Relaxed point defects in Ru5Rh (Cm)

Each is one defect in a periodic cell, named by the atoms that it adds and removes. Nearby atoms may have rearranged, and its site needn't be the most stable one. Unless it was free, the lattice is the bulk crystal's, which may come from another functional.

Cd in place of one Ru atom (CdRh10Ru49), relaxed in r2SCAN:
60
Lattice="-9.743 0 -0.004 -3.3776 6.7565 -6.1633 -6.7552 0 -12.3267" pbc="T T T"
Rh -11.607 5.378 -16.783
Ru -9.035 5.399 -16.417
Ru -15.395 2.7 -14.689
Ru -10.496 4.054 -14.698
Ru -15.433 5.382 -14.649
Ru -12.759 2.694 -14.375
Ru -7.911 4.042 -14.369
Ru -12.744 5.383 -14.322
Ru -14.281 1.355 -12.683
Ru -9.402 2.694 -12.67
Ru -14.269 4.054 -12.675
Ru -9.394 5.407 -12.681
Ru -11.655 1.38 -12.38
Ru -6.768 0 -12.32
Ru -16.497 2.71 -12.344
Ru -11.634 4.055 -12.338
Ru -6.764 5.405 -12.312
Rh -13.196 0 -10.614
Rh -8.23 1.379 -10.62
Rh -13.131 2.695 -10.607
Rh -8.265 4.055 -10.612
Rh -13.143 5.404 -10.612
Cd -10.521 0 -10.27
Ru -5.657 1.358 -10.254
Ru -10.534 2.761 -10.266
Ru -5.66 4.047 -10.26
Ru -10.531 5.385 -10.259
Ru -7.137 0 -8.53
Ru -12.055 1.375 -8.486
Ru -7.118 2.702 -8.534
Ru -12.017 4.056 -8.526
Ru -7.126 5.404 -8.543
Ru -4.512 0 -8.215
Ru -9.367 1.373 -8.159
Ru -4.533 2.715 -8.206
Ru -9.382 4.062 -8.211
Ru -4.511 5.399 -8.218
Ru -10.894 0 -6.521
Ru -6.016 1.35 -6.518
Ru -10.891 2.703 -6.511
Ru -6.024 4.062 -6.507
Ru -10.904 5.401 -6.52
Ru -8.245 0 -6.174
Ru -8.257 2.701 -6.175
Ru -13.12 4.047 -6.181
Ru -8.277 5.377 -6.217
Ru -3.386 1.351 -6.148
Rh -4.893 0 -4.45
Rh -9.766 1.352 -4.449
Rh -4.887 2.701 -4.449
Rh -9.754 4.062 -4.444
Ru -2.281 0 -4.106
Ru -7.153 1.372 -4.096
Ru -2.282 2.71 -4.097
Ru -7.156 3.996 -4.103
Ru -8.623 0 -2.376
Ru -3.749 1.352 -2.38
Ru -1.133 1.358 -2.054
Ru -6.02 0 -2.038
Ru -2.597 0 -0.417

Cd in place of one Rh atom (CdRh9Ru50), relaxed in r2SCAN:
60
Lattice="-9.743 0 -0.004 -3.3776 6.7565 -6.1633 -6.7552 0 -12.3267" pbc="T T T"
Rh -11.648 5.399 -16.779
Ru -9.087 5.367 -16.405
Ru -15.382 2.706 -14.695
Ru -10.517 4.044 -14.686
Ru -15.367 5.38 -14.666
Ru -12.766 2.7 -14.379
Ru -7.895 4.067 -14.383
Ru -12.762 5.4 -14.374
Ru -14.286 1.37 -12.725
Ru -9.38 2.713 -12.686
Ru -14.274 4.055 -12.679
Ru -9.406 5.399 -12.668
Ru -11.589 1.379 -12.372
Ru -6.771 2.7 -12.322
Ru -11.618 4.057 -12.331
Ru -6.766 5.404 -12.321
Cd -13.142 0 -10.613
Rh -8.271 1.358 -10.616
Rh -13.137 2.746 -10.612
Rh -8.272 4.051 -10.607
Rh -13.144 5.416 -10.612
Ru -10.456 0 -10.255
Ru -10.544 2.694 -10.27
Ru -5.658 4.055 -10.256
Ru -10.529 5.408 -10.264
Ru -5.709 1.39 -10.242
Ru -7.125 0 -8.542
Ru -11.989 1.377 -8.502
Ru -7.14 2.712 -8.523
Ru -12.004 4.051 -8.531
Ru -7.128 5.403 -8.544
Ru -4.555 0 -8.155
Ru -9.384 1.357 -8.21
Ru -4.517 2.689 -8.22
Ru -9.388 4.057 -8.215
Ru -4.521 5.411 -8.205
Ru -10.908 5.386 -6.562
Ru -10.885 0 -6.525
Ru -6.028 1.358 -6.504
Ru -10.897 2.701 -6.516
Ru -6.002 4.043 -6.523
Ru -8.252 0 -6.172
Ru -3.389 1.352 -6.158
Ru -8.241 2.7 -6.167
Ru -3.393 4.056 -6.159
Ru -8.212 5.377 -6.208
Rh -4.896 0 -4.442
Rh -9.767 1.341 -4.449
Rh -4.895 2.706 -4.443
Rh -9.76 4.01 -4.449
Ru -2.298 0 -4.094
Ru -7.151 1.348 -4.101
Ru -2.281 2.702 -4.092
Ru -7.167 4.062 -4.107
Ru -8.636 0 -2.363
Ru -3.75 1.353 -2.38
Ru -6.011 0 -2.044
Ru -1.144 1.346 -2.042
Ru -2.651 0 -0.341
Ru -9.738 0 -0.003
